Relaxed structures: LaPd2Al4Si

In LaPd2Al4Si, one Pd atom in 8 (5-fold site) was replaced by Li, Cu or Au. All runs used one cell of 32 atoms, in which the atoms and the lattice relaxed.

LaPd2Al4Si (P4/nmm), relaxed in r2SCAN:
{"group": "P4/nmm", "origin": 2, "cell": {"a": 5.978, "c": 8.286}, "sites": [["Al", "8j", 0.006, 0.006, 0.6716], ["La", "2a", 0.25, 0.75, 0], ["Pd", "2b", 0.25, 0.75, 0.5], ["Pd", "2c", 0.25, 0.25, 0.8546], ["Si", "2c", 0.25, 0.25, 0.1479]]}

LaPd2Al4Si (P4/nmm), relaxed in PBEsol:
{"group": "P4/nmm", "origin": 2, "cell": {"a": 5.944, "c": 8.24}, "sites": [["Al", "8j", 0.0054, 0.0054, 0.6731], ["La", "2a", 0.25, 0.75, 0], ["Pd", "2b", 0.25, 0.75, 0.5], ["Pd", "2c", 0.25, 0.25, 0.8549], ["Si", "2c", 0.25, 0.25, 0.1452]]}

LaPd2Al4Si (P4/nmm), relaxed in r2SCAN+D3(BJ)-ATM:
{"group": "P4/nmm", "origin": 2, "cell": {"a": 5.953, "c": 8.263}, "sites": [["Al", "8j", 0.0058, 0.0058, 0.6717], ["La", "2a", 0.25, 0.75, 0], ["Pd", "2b", 0.25, 0.75, 0.5], ["Pd", "2c", 0.25, 0.25, 0.855], ["Si", "2c", 0.25, 0.25, 0.1481]]}

LaPd2Al4Si (P4/nmm), relaxed in HSE06:
{"group": "P4/nmm", "origin": 2, "cell": {"a": 5.97, "c": 8.278}, "sites": [["Al", "8j", 0.0061, 0.0061, 0.672], ["La", "2a", 0.25, 0.75, 0], ["Pd", "2b", 0.25, 0.75, 0.5], ["Pd", "2c", 0.25, 0.25, 0.8547], ["Si", "2c", 0.25, 0.25, 0.1473]]}

Li substituting for Pd (5-fold site) in LaPd2Al4Si (P4/nmm), 1 in 8, relaxed in r2SCAN:
{"group": "I4mm", "cell": {"a": 8.471, "c": 16.549}, "sites": [["Al", "8d", 0, 0.2437, 0.4144], ["Al", "8d", 0, 0.2517, 0.9152], ["Al", "8d", 0, 0.2559, 0.0867], ["Al", "8d", 0, 0.2572, 0.5851], ["La", "8c", 0.2495, 0.2495, 0.251], ["Li", "2a", 0, 0, 0.8192], ["Pd", "2a", 0, 0, 0.324], ["Pd", "4b", 0, 0.5, 0.1765], ["Pd", "8c", 0.2491, 0.2491, 0.9998], ["Si", "2a", 0, 0, 0.1773], ["Si", "2a", 0, 0, 0.6724], ["Si", "4b", 0, 0.5, 0.3227]]}

Li substituting for Pd (5-fold site) in LaPd2Al4Si (P4/nmm), 1 in 8, relaxed in PBEsol:
{"group": "I4mm", "cell": {"a": 8.421, "c": 16.452}, "sites": [["Al", "8d", 0, 0.2444, 0.4136], ["Al", "8d", 0, 0.2508, 0.9141], ["Al", "8d", 0, 0.2552, 0.0874], ["Al", "8d", 0, 0.2562, 0.586], ["La", "8c", 0.2495, 0.2495, 0.2509], ["Li", "2a", 0, 0, 0.8193], ["Pd", "2a", 0, 0, 0.3239], ["Pd", "4b", 0, 0.5, 0.1765], ["Pd", "8c", 0.2491, 0.2491, 0.9998], ["Si", "2a", 0, 0, 0.1785], ["Si", "2a", 0, 0, 0.6745], ["Si", "4b", 0, 0.5, 0.3215]]}

Li substituting for Pd (5-fold site) in LaPd2Al4Si (P4/nmm), 1 in 8, relaxed in r2SCAN+D3(BJ)-ATM:
{"group": "I4mm", "cell": {"a": 8.435, "c": 16.502}, "sites": [["Al", "8d", 0, 0.2439, 0.4143], ["Al", "8d", 0, 0.2511, 0.9149], ["Al", "8d", 0, 0.2556, 0.0867], ["Al", "8d", 0, 0.2569, 0.5852], ["La", "8c", 0.2496, 0.2496, 0.251], ["Li", "2a", 0, 0, 0.819], ["Pd", "2a", 0, 0, 0.3238], ["Pd", "4b", 0, 0.5, 0.1766], ["Pd", "8c", 0.2491, 0.2491, 0.9998], ["Si", "2a", 0, 0, 0.1772], ["Si", "2a", 0, 0, 0.6727], ["Si", "4b", 0, 0.5, 0.3228]]}

Li substituting for Pd (5-fold site) in LaPd2Al4Si (P4/nmm), 1 in 8, relaxed in HSE06:
{"group": "I4mm", "cell": {"a": 8.461, "c": 16.522}, "sites": [["Al", "8d", 0, 0.2436, 0.4142], ["Al", "8d", 0, 0.251, 0.9149], ["Al", "8d", 0, 0.256, 0.087], ["Al", "8d", 0, 0.2574, 0.5853], ["La", "8c", 0.2495, 0.2495, 0.2509], ["Li", "2a", 0, 0, 0.8189], ["Pd", "2a", 0, 0, 0.3241], ["Pd", "4b", 0, 0.5, 0.1764], ["Pd", "8c", 0.249, 0.249, 0.9998], ["Si", "2a", 0, 0, 0.1777], ["Si", "2a", 0, 0, 0.6728], ["Si", "4b", 0, 0.5, 0.3224]]}

Cu substituting for Pd (5-fold site) in LaPd2Al4Si (P4/nmm), 1 in 8, relaxed in r2SCAN:
{"group": "I4mm", "cell": {"a": 8.46, "c": 16.454}, "sites": [["Al", "8d", 0, 0.2429, 0.9127], ["Al", "8d", 0, 0.2438, 0.4142], ["Al", "8d", 0, 0.2557, 0.5865], ["Al", "8d", 0, 0.2559, 0.0859], ["Cu", "2a", 0, 0, 0.8226], ["La", "8c", 0.2494, 0.2494, 0.7512], ["Pd", "2a", 0, 0, 0.3231], ["Pd", "4b", 0, 0.5, 0.1765], ["Pd", "8c", 0.2497, 0.2497, 0.9995], ["Si", "2a", 0, 0, 0.1759], ["Si", "2a", 0, 0, 0.6791], ["Si", "4b", 0, 0.5, 0.3231]]}

Cu substituting for Pd (5-fold site) in LaPd2Al4Si (P4/nmm), 1 in 8, relaxed in PBEsol:
{"group": "I4mm", "cell": {"a": 8.411, "c": 16.362}, "sites": [["Al", "8d", 0, 0.2433, 0.9119], ["Al", "8d", 0, 0.2447, 0.4134], ["Al", "8d", 0, 0.2547, 0.5872], ["Al", "8d", 0, 0.2553, 0.0867], ["Cu", "2a", 0, 0, 0.8226], ["La", "8c", 0.2494, 0.2494, 0.7512], ["Pd", "2a", 0, 0, 0.3232], ["Pd", "4b", 0, 0.5, 0.1765], ["Pd", "8c", 0.2497, 0.2497, 0.9995], ["Si", "2a", 0, 0, 0.1773], ["Si", "2a", 0, 0, 0.6804], ["Si", "4b", 0, 0.5, 0.3218]]}

Cu substituting for Pd (5-fold site) in LaPd2Al4Si (P4/nmm), 1 in 8, relaxed in r2SCAN+D3(BJ)-ATM:
{"group": "I4mm", "cell": {"a": 8.426, "c": 16.402}, "sites": [["Al", "8d", 0, 0.243, 0.9126], ["Al", "8d", 0, 0.2441, 0.4141], ["Al", "8d", 0, 0.2555, 0.5865], ["Al", "8d", 0, 0.2558, 0.086], ["Cu", "2a", 0, 0, 0.8225], ["La", "8c", 0.2494, 0.2494, 0.7512], ["Pd", "2a", 0, 0, 0.323], ["Pd", "4b", 0, 0.5, 0.1767], ["Pd", "8c", 0.2497, 0.2497, 0.9995], ["Si", "2a", 0, 0, 0.1758], ["Si", "2a", 0, 0, 0.6791], ["Si", "4b", 0, 0.5, 0.3232]]}

Cu substituting for Pd (5-fold site) in LaPd2Al4Si (P4/nmm), 1 in 8, relaxed in HSE06:
{"group": "I4mm", "cell": {"a": 8.452, "c": 16.439}, "sites": [["Al", "8d", 0, 0.2438, 0.4139], ["Al", "8d", 0, 0.2439, 0.9128], ["Al", "8d", 0, 0.2559, 0.0863], ["Al", "8d", 0, 0.256, 0.5866], ["Cu", "2a", 0, 0, 0.8223], ["La", "8c", 0.2495, 0.2495, 0.7511], ["Pd", "2a", 0, 0, 0.3234], ["Pd", "4b", 0, 0.5, 0.1764], ["Pd", "8c", 0.2496, 0.2496, 0.9996], ["Si", "2a", 0, 0, 0.1764], ["Si", "2a", 0, 0, 0.6784], ["Si", "4b", 0, 0.5, 0.3227]]}

Au substituting for Pd (5-fold site) in LaPd2Al4Si (P4/nmm), 1 in 8, relaxed in r2SCAN:
{"group": "I4mm", "cell": {"a": 8.485, "c": 16.531}, "sites": [["Al", "8d", 0, 0.2434, 0.4139], ["Al", "8d", 0, 0.2504, 0.9154], ["Al", "8d", 0, 0.2562, 0.086], ["Al", "8d", 0, 0.2578, 0.5859], ["Au", "2a", 0, 0, 0.8244], ["La", "8c", 0.2488, 0.2488, 0.2495], ["Pd", "2a", 0, 0, 0.3227], ["Pd", "4b", 0, 0.5, 0.1769], ["Pd", "8c", 0.2497, 0.2497, 0.5], ["Si", "2a", 0, 0, 0.1756], ["Si", "2a", 0, 0, 0.6742], ["Si", "4b", 0, 0.5, 0.3231]]}

Au substituting for Pd (5-fold site) in LaPd2Al4Si (P4/nmm), 1 in 8, relaxed in PBEsol:
{"group": "I4mm", "cell": {"a": 8.436, "c": 16.441}, "sites": [["Al", "8d", 0, 0.244, 0.4131], ["Al", "8d", 0, 0.2511, 0.9147], ["Al", "8d", 0, 0.2554, 0.0869], ["Al", "8d", 0, 0.257, 0.5866], ["Au", "2a", 0, 0, 0.8242], ["La", "8c", 0.2489, 0.2489, 0.2495], ["Pd", "2a", 0, 0, 0.3228], ["Pd", "4b", 0, 0.5, 0.1768], ["Pd", "8c", 0.2498, 0.2498, 0.5001], ["Si", "2a", 0, 0, 0.1771], ["Si", "2a", 0, 0, 0.6753], ["Si", "4b", 0, 0.5, 0.3217]]}

Au substituting for Pd (5-fold site) in LaPd2Al4Si (P4/nmm), 1 in 8, relaxed in r2SCAN+D3(BJ)-ATM:
{"group": "I4mm", "cell": {"a": 8.451, "c": 16.479}, "sites": [["Al", "8d", 0, 0.2435, 0.4138], ["Al", "8d", 0, 0.2505, 0.9153], ["Al", "8d", 0, 0.256, 0.0861], ["Al", "8d", 0, 0.2576, 0.586], ["Au", "2a", 0, 0, 0.8243], ["La", "8c", 0.2488, 0.2488, 0.2495], ["Pd", "2a", 0, 0, 0.3226], ["Pd", "4b", 0, 0.5, 0.177], ["Pd", "8c", 0.2497, 0.2497, 0.5001], ["Si", "2a", 0, 0, 0.1755], ["Si", "2a", 0, 0, 0.6741], ["Si", "4b", 0, 0.5, 0.3232]]}

Au substituting for Pd (5-fold site) in LaPd2Al4Si (P4/nmm), 1 in 8, relaxed in HSE06:
{"group": "I4mm", "cell": {"a": 8.478, "c": 16.501}, "sites": [["Al", "8d", 0, 0.2433, 0.4136], ["Al", "8d", 0, 0.2506, 0.9151], ["Al", "8d", 0, 0.2563, 0.0864], ["Al", "8d", 0, 0.2583, 0.5862], ["Au", "2a", 0, 0, 0.8242], ["La", "8c", 0.2489, 0.2489, 0.2496], ["Pd", "2a", 0, 0, 0.3228], ["Pd", "4b", 0, 0.5, 0.1768], ["Pd", "8c", 0.2497, 0.2497, 0.5001], ["Si", "2a", 0, 0, 0.1759], ["Si", "2a", 0, 0, 0.6742], ["Si", "4b", 0, 0.5, 0.3227]]}
